Relaxed surfaces of WTa2Au2 (I4/mmm)

Miller indices refer to the conventional cell with roughly a = 3.3 Å, c = 15.8 Å. A slab's termination, or an adsorbate's site, needn't be the most stable one. Unless it was free, the lattice is the bulk crystal's, which may come from another functional.

A (001) slab (4 Au, 4 Ta and 2 W atoms), relaxed in RPBE:
10
Lattice="3.3683 0 0 0 3.3683 0 0 0 28.8717" pbc="T T F"
Au 0 0 7.4
Ta 1.684 1.684 9.025
W 0 0 10.542
Ta 1.684 1.684 12.07
Au 0 0 13.632
Au 1.684 1.684 15.24
Ta 0 0 16.802
W 1.684 1.684 18.329
Ta 0 0 19.847
Au 1.684 1.684 21.472

A (001) slab with H added as an adsorbate (16 Au, 1 H, 16 Ta and 8 W atoms), relaxed in RPBE with the first 20 atoms held:
41
Lattice="6.7366 0 0 0 6.7366 0 0 0 28.8717" pbc="T T F"
Au 0 0 6.15
Au 3.368 0 6.15
Au 0 3.368 6.15
Au 3.368 3.368 6.15
Ta 1.684 1.684 7.775
Ta 5.052 1.684 7.775
Ta 1.684 5.052 7.775
Ta 5.052 5.052 7.775
W 0 0 9.292
W 3.368 0 9.292
W 0 3.368 9.292
W 3.368 3.368 9.292
Ta 1.684 1.684 10.82
Ta 5.052 1.684 10.82
Ta 1.684 5.052 10.82
Ta 5.052 5.052 10.82
Au 0 0 12.382
Au 3.368 0 12.382
Au 0 3.368 12.382
Au 3.368 3.368 12.382
Au 1.68 1.684 13.975
Au 5.057 1.684 13.975
Au 1.678 5.052 14.003
Au 5.058 5.052 14.003
Ta 3.368 0.025 15.549
Ta 3.368 3.343 15.549
Ta 0 0.03 15.578
Ta 0 3.339 15.578
W 1.676 1.684 17.08
W 5.06 1.684 17.08
W 1.695 5.052 17.064
W 5.041 5.052 17.064
Ta 3.368 0.023 18.57
Ta 3.368 3.346 18.57
Ta 0 3.552 18.636
Ta 0 6.553 18.636
Au 1.56 1.684 20.133
Au 5.176 1.684 20.133
H 0 5.052 20.145
Au 1.975 5.052 20.377
Au 4.762 5.052 20.377

A (001) slab with H added as an adsorbate (16 Au, 1 H, 16 Ta and 8 W atoms), relaxed in RPBE with the first 20 atoms held:
41
Lattice="6.7366 0 0 0 6.7366 0 0 0 28.8717" pbc="T T F"
Au 0 0 6.15
Au 3.368 0 6.15
Au 0 3.368 6.15
Au 3.368 3.368 6.15
Ta 1.684 1.684 7.775
Ta 5.052 1.684 7.775
Ta 1.684 5.052 7.775
Ta 5.052 5.052 7.775
W 0 0 9.292
W 3.368 0 9.292
W 0 3.368 9.292
W 3.368 3.368 9.292
Ta 1.684 1.684 10.82
Ta 5.052 1.684 10.82
Ta 1.684 5.052 10.82
Ta 5.052 5.052 10.82
Au 0 0 12.382
Au 3.368 0 12.382
Au 0 3.368 12.382
Au 3.368 3.368 12.382
Au 1.684 1.684 13.984
Au 5.052 1.684 13.984
Au 1.684 5.052 13.984
Au 5.052 5.052 13.984
Ta 0 0 15.54
Ta 3.368 3.368 15.539
Ta 3.368 0 15.559
Ta 0 3.368 15.559
W 1.68 1.68 17.075
W 5.057 1.68 17.075
W 1.68 5.057 17.075
W 5.057 5.057 17.075
Ta 3.368 0 18.549
Ta 0 3.368 18.549
Ta 3.368 3.368 18.61
Ta 0 0 18.65
Au 1.745 1.745 20.198
Au 4.992 1.745 20.198
Au 1.745 4.992 20.198
Au 4.992 4.992 20.198
H 0 0 20.63

A (001) slab with H added as an adsorbate (16 Au, 1 H, 16 Ta and 8 W atoms), relaxed in RPBE with the first 20 atoms held:
41
Lattice="6.7366 0 0 0 6.7366 0 0 0 28.8717" pbc="T T F"
Au 0 0 6.15
Au 3.368 0 6.15
Au 0 3.368 6.15
Au 3.368 3.368 6.15
Ta 1.684 1.684 7.775
Ta 5.052 1.684 7.775
Ta 1.684 5.052 7.775
Ta 5.052 5.052 7.775
W 0 0 9.292
W 3.368 0 9.292
W 0 3.368 9.292
W 3.368 3.368 9.292
Ta 1.684 1.684 10.82
Ta 5.052 1.684 10.82
Ta 1.684 5.052 10.82
Ta 5.052 5.052 10.82
Au 0 0 12.382
Au 3.368 0 12.382
Au 0 3.368 12.382
Au 3.368 3.368 12.382
Au 1.678 1.683 13.978
Au 5.055 1.683 13.979
Au 1.683 5.051 13.994
Au 5.051 5.051 13.995
Ta 3.364 0.019 15.551
Ta 6.736 0.014 15.562
Ta -0.001 3.35 15.562
Ta 3.364 3.344 15.552
W 1.679 1.681 17.094
W 5.052 1.681 17.091
W 1.684 5.049 17.059
W 5.046 5.049 17.055
Ta 3.369 3.371 18.592
Ta 6.726 3.49 18.593
Ta 6.725 6.607 18.593
Ta 3.37 6.725 18.591
Au 1.619 1.678 20.152
Au 5.114 1.68 20.167
Au 1.767 5.047 20.3
Au 4.96 5.048 20.313
H 0 1.674 21.062

A (001) slab with Cl added as an adsorbate (16 Au, 1 Cl, 16 Ta and 8 W atoms), relaxed in RPBE with the first 20 atoms held:
41
Lattice="6.7366 0 0 0 6.7366 0 0 0 28.8717" pbc="T T F"
Au 0 0 6.15
Au 3.368 0 6.15
Au 0 3.368 6.15
Au 3.368 3.368 6.15
Ta 1.684 1.684 7.775
Ta 5.052 1.684 7.775
Ta 1.684 5.052 7.775
Ta 5.052 5.052 7.775
W 0 0 9.292
W 3.368 0 9.292
W 0 3.368 9.292
W 3.368 3.368 9.292
Ta 1.684 1.684 10.82
Ta 5.052 1.684 10.82
Ta 1.684 5.052 10.82
Ta 5.052 5.052 10.82
Au 0 0 12.382
Au 3.368 0 12.382
Au 0 3.368 12.382
Au 3.368 3.368 12.382
Au 1.683 1.683 13.987
Au 5.053 1.683 13.987
Au 1.683 5.053 13.987
Au 5.053 5.053 13.987
Ta 3.368 3.368 15.536
Ta 0 0 15.557
Ta 3.368 0 15.562
Ta 0 3.368 15.562
W 1.672 1.672 17.08
W 5.065 1.672 17.08
W 1.672 5.065 17.08
W 5.065 5.065 17.08
Ta 3.368 0 18.543
Ta 0 3.368 18.543
Ta 3.368 3.368 18.58
Ta 0 0 18.654
Au 1.827 1.827 20.216
Au 4.91 1.827 20.216
Au 1.827 4.91 20.216
Au 4.91 4.91 20.216
Cl 0 0 21.482

A (001) slab with Cl added as an adsorbate (16 Au, 1 Cl, 16 Ta and 8 W atoms), relaxed in RPBE with the first 20 atoms held:
41
Lattice="6.7366 0 0 0 6.7366 0 0 0 28.8717" pbc="T T F"
Au 0 0 6.15
Au 3.368 0 6.15
Au 0 3.368 6.15
Au 3.368 3.368 6.15
Ta 1.684 1.684 7.775
Ta 5.052 1.684 7.775
Ta 1.684 5.052 7.775
Ta 5.052 5.052 7.775
W 0 0 9.292
W 3.368 0 9.292
W 0 3.368 9.292
W 3.368 3.368 9.292
Ta 1.684 1.684 10.82
Ta 5.052 1.684 10.82
Ta 1.684 5.052 10.82
Ta 5.052 5.052 10.82
Au 0 0 12.382
Au 3.368 0 12.382
Au 0 3.368 12.382
Au 3.368 3.368 12.382
Au 1.684 1.679 13.973
Au 5.052 1.682 14
Au 1.684 5.057 13.973
Au 5.052 5.055 14
Ta 0.035 3.368 15.548
Ta 3.334 3.368 15.548
Ta 0.032 0 15.571
Ta 3.336 0 15.571
W 5.052 1.683 17.046
W 5.052 5.053 17.046
W 1.684 1.688 17.107
W 1.684 5.048 17.107
Ta 3.516 0 18.593
Ta 6.589 0 18.593
Ta 3.424 3.368 18.573
Ta 6.681 3.368 18.573
Au 1.684 1.732 20.149
Au 1.684 5.004 20.149
Au 5.052 1.77 20.352
Au 5.052 4.966 20.352
Cl 1.684 0 22.052
